Relaxed structures: I-4 Ni3P(110) on Pm-3m LuMg(110)

3 cells of Ni3P(110) on 4 of LuMg(110), with [1-11] along [1-11]; the film is strained by −0.8% and −3.1% in the plane and +2.3% along its normal. The learned potential PET-MAD placed the film on the substrate, for up to three pairs of terminations. DFT then relaxed up to 6 Å on each side of the interface, with the rest of the substrate held and the rest of the film rigid, and the same atoms of each slab alone.

The interface (20 Lu, 20 Mg, 72 Ni and 24 P atoms), relaxed in r2SCAN+rVV10:
136
Lattice="3.7097 5.2462 0 -11.129 5.2462 0 0 0 38.4" pbc="T T F"
Mg -5.563 2.622 7.363
Mg -1.853 2.622 7.363
Mg -9.272 7.869 7.363
Mg -5.563 7.869 7.363
Lu -11.126 5.245 7.581
Lu -7.416 5.245 7.581
Lu -3.707 5.245 7.581
Lu 0.003 5.245 7.581
Lu -3.711 2.623 9.969
Lu -0.001 2.623 9.969
Lu -7.42 7.87 9.969
Lu -3.711 7.87 9.969
Mg -9.273 5.245 10.096
Mg -5.563 5.245 10.096
Mg -1.854 5.245 10.096
Mg 1.856 5.245 10.096
Lu 0 0 12.625
Mg -5.564 2.623 12.625
Mg -1.855 2.623 12.625
Mg 1.855 2.623 12.625
Lu -7.419 5.246 12.625
Lu -3.71 5.246 12.625
Lu 0 5.246 12.625
Mg -5.564 7.869 12.625
Lu -0.033 2.693 15.13
Mg -1.916 5.241 15.114
Lu -3.679 2.594 15.185
Mg 1.935 5.282 15.214
Lu -3.704 7.79 15.164
Lu -7.377 7.895 15.261
Mg -5.595 5.193 15.357
Mg -9.265 5.29 15.432
Lu -0.125 5.186 17.603
Mg 1.387 2.118 17.808
Mg -5.273 2.875 17.92
Lu -3.529 5.528 17.917
Mg -4.861 8.789 17.857
Mg -1.928 2.481 17.954
Lu 3.273 4.697 18.167
Lu -6.777 6.259 18.386
Ni -9.351 5.687 19.767
Ni -3.261 7.572 19.795
Ni -0.725 3.919 19.852
Ni -5.56 4.436 19.945
Ni 0.625 6.101 19.875
P -1.538 6.085 19.98
Ni -8.09 7.924 19.966
Ni -0.662 1.272 20.135
Ni -5.697 8.242 20.201
P -7.675 4.361 20.316
Ni -3.138 4.594 20.303
P 0.991 2.602 20.373
P -4.761 6.258 20.714
P -2.3 2.652 20.82
P -7.223 9.76 20.854
Ni -4.497 2.586 21.088
Ni 1.732 4.478 21.157
Ni -6.921 6.197 21.227
Ni -0.626 5.312 22.023
Ni -2.823 6.417 21.961
Ni -0.377 2.896 22.103
Ni -8.997 4.684 22.069
Ni -6.742 3.563 22.172
Ni -9.222 7.063 22.224
Ni -4.849 4.911 22.532
Ni -2.446 1.368 22.599
Ni -7.333 8.404 22.595
Ni -0.224 0.391 22.693
Ni -2.681 3.849 22.677
Ni -5.126 7.372 22.653
Ni -4.795 2.434 23.489
Ni 1.377 4.192 23.534
Ni -7.265 5.933 23.584
P -1.863 5.632 23.799
P 0.586 2.154 23.912
P -8.049 3.882 23.883
P -2.877 2.524 24.479
Ni -0.963 3.648 24.492
Ni -9.594 5.387 24.484
P -5.306 6.012 24.451
Ni -3.387 7.116 24.459
P -7.805 9.523 24.477
Ni -1.17 1.113 24.876
Ni -6.081 4.045 24.861
Ni -3.61 4.606 24.858
Ni 0.073 5.801 24.853
Ni -8.566 7.557 24.873
Ni -6.088 8.091 24.86
Ni 0.489 2.273 26.227
Ni -8.167 4.022 26.227
Ni -1.984 5.771 26.227
Ni -4.344 2.664 26.255
Ni 1.839 4.413 26.255
Ni -6.817 6.162 26.255
Ni -1.964 2.923 26.59
P -0.275 4.346 26.626
P -8.931 6.095 26.626
Ni -4.438 6.42 26.59
P -2.748 7.844 26.626
Ni -6.911 9.918 26.59
P -1.053 0.968 27.207
P -3.526 4.465 27.207
P -5.999 7.963 27.207
Ni -5.727 4.404 27.537
Ni 0.456 6.152 27.537
Ni -8.2 7.901 27.537
Ni -1.58 4.63 28.412
Ni -10.236 6.379 28.412
Ni -4.053 8.128 28.412
Ni 0.63 3.553 28.527
Ni -8.026 5.302 28.527
Ni -1.843 7.051 28.527
Ni -3.663 3.163 28.919
Ni 2.519 4.912 28.919
Ni -6.136 6.661 28.919
Ni -1.466 2.132 28.958
Ni -3.94 5.63 28.958
Ni -6.413 9.127 28.958
Ni -5.993 4.2 29.917
Ni 0.19 5.949 29.917
Ni -8.466 7.698 29.917
P -0.64 3.96 30.353
P -9.296 5.709 30.353
P -3.113 7.458 30.353
Ni 0.217 1.902 30.744
Ni -2.256 5.399 30.744
Ni -4.729 8.897 30.744
P -1.595 0.774 30.93
P -4.069 4.271 30.93
P -6.542 7.769 30.93
Ni -4.802 2.304 31.001
Ni 1.381 4.053 31.001
Ni -7.275 5.801 31.001
Ni -2.33 2.849 31.103
Ni -4.803 6.347 31.103
Ni -7.276 9.844 31.103

The strained slab of I-4 Ni3P(110) alone (72 Ni and 24 P atoms), relaxed in r2SCAN+rVV10:
96
Lattice="3.7097 5.2462 0 -11.129 5.2462 0 0 0 25.6" pbc="T T F"
Ni -0.753 3.943 7.213
Ni -9.409 5.692 7.213
Ni -3.226 7.441 7.213
Ni -5.59 4.369 7.306
Ni 0.593 6.118 7.307
Ni -8.063 7.867 7.306
P 0.969 2.573 7.352
P -7.687 4.322 7.352
P -1.504 6.07 7.352
Ni -0.694 1.257 7.603
Ni -3.167 4.754 7.603
Ni -5.64 8.252 7.603
P -2.369 2.74 7.966
P -4.842 6.237 7.966
P -7.315 9.735 7.966
Ni -4.526 2.625 8.391
Ni 1.657 4.374 8.391
Ni -6.999 6.122 8.391
Ni -0.363 2.918 9.366
Ni -6.805 3.57 9.371
Ni -9.019 4.667 9.366
Ni -0.622 5.319 9.372
Ni -2.836 6.415 9.366
Ni -9.278 7.068 9.372
Ni -2.415 1.399 9.787
Ni -4.889 4.896 9.787
Ni -7.362 8.393 9.788
Ni -0.211 0.36 9.908
Ni -2.684 3.858 9.908
Ni -5.157 7.355 9.908
Ni -4.797 2.45 10.783
Ni 1.386 4.199 10.783
Ni -7.27 5.948 10.783
P 0.605 2.146 11.121
P -8.05 3.895 11.121
P -1.868 5.643 11.121
P -2.85 2.523 11.691
Ni -0.944 3.647 11.742
Ni -9.6 5.396 11.742
P -5.323 6.02 11.691
Ni -3.417 7.145 11.742
P -7.796 9.518 11.691
Ni -1.157 1.107 12.102
Ni -6.095 4.061 12.12
Ni -3.63 4.604 12.102
Ni 0.088 5.81 12.119
Ni -8.568 7.559 12.12
Ni -6.103 8.101 12.102
Ni 0.482 2.27 13.47
Ni -4.351 2.661 13.498
Ni -8.174 4.019 13.47
Ni 1.832 4.409 13.498
Ni -1.991 5.767 13.47
Ni -6.824 6.158 13.498
Ni -1.972 2.919 13.833
Ni -4.445 6.417 13.833
Ni -6.918 9.914 13.833
P -0.282 4.343 13.87
P -8.938 6.091 13.87
P -2.755 7.84 13.87
P -1.06 0.964 14.451
P -3.533 4.462 14.451
P -6.006 7.959 14.451
Ni -5.734 4.4 14.78
Ni 0.449 6.149 14.78
Ni -8.207 7.897 14.78
Ni -1.587 4.627 15.655
Ni -10.243 6.376 15.655
Ni -4.06 8.124 15.655
Ni 0.623 3.55 15.771
Ni -8.033 5.298 15.771
Ni -1.85 7.047 15.771
Ni -1.474 2.128 16.201
Ni -3.671 3.16 16.163
Ni 2.512 4.908 16.163
Ni -3.947 5.626 16.201
Ni -6.144 6.657 16.163
Ni -6.42 9.124 16.201
Ni -6 4.197 17.161
Ni 0.182 5.946 17.161
Ni -8.473 7.694 17.161
P -0.647 3.957 17.597
P -9.303 5.705 17.597
P -3.12 7.454 17.597
Ni 0.21 1.898 17.987
Ni -2.263 5.396 17.987
Ni -4.736 8.893 17.987
P -1.603 0.77 18.174
Ni -4.809 2.3 18.245
Ni 1.374 4.049 18.245
P -4.076 4.268 18.174
Ni -7.282 5.798 18.245
P -6.549 7.765 18.174
Ni -2.337 2.846 18.347
Ni -4.81 6.343 18.347
Ni -7.283 9.841 18.347
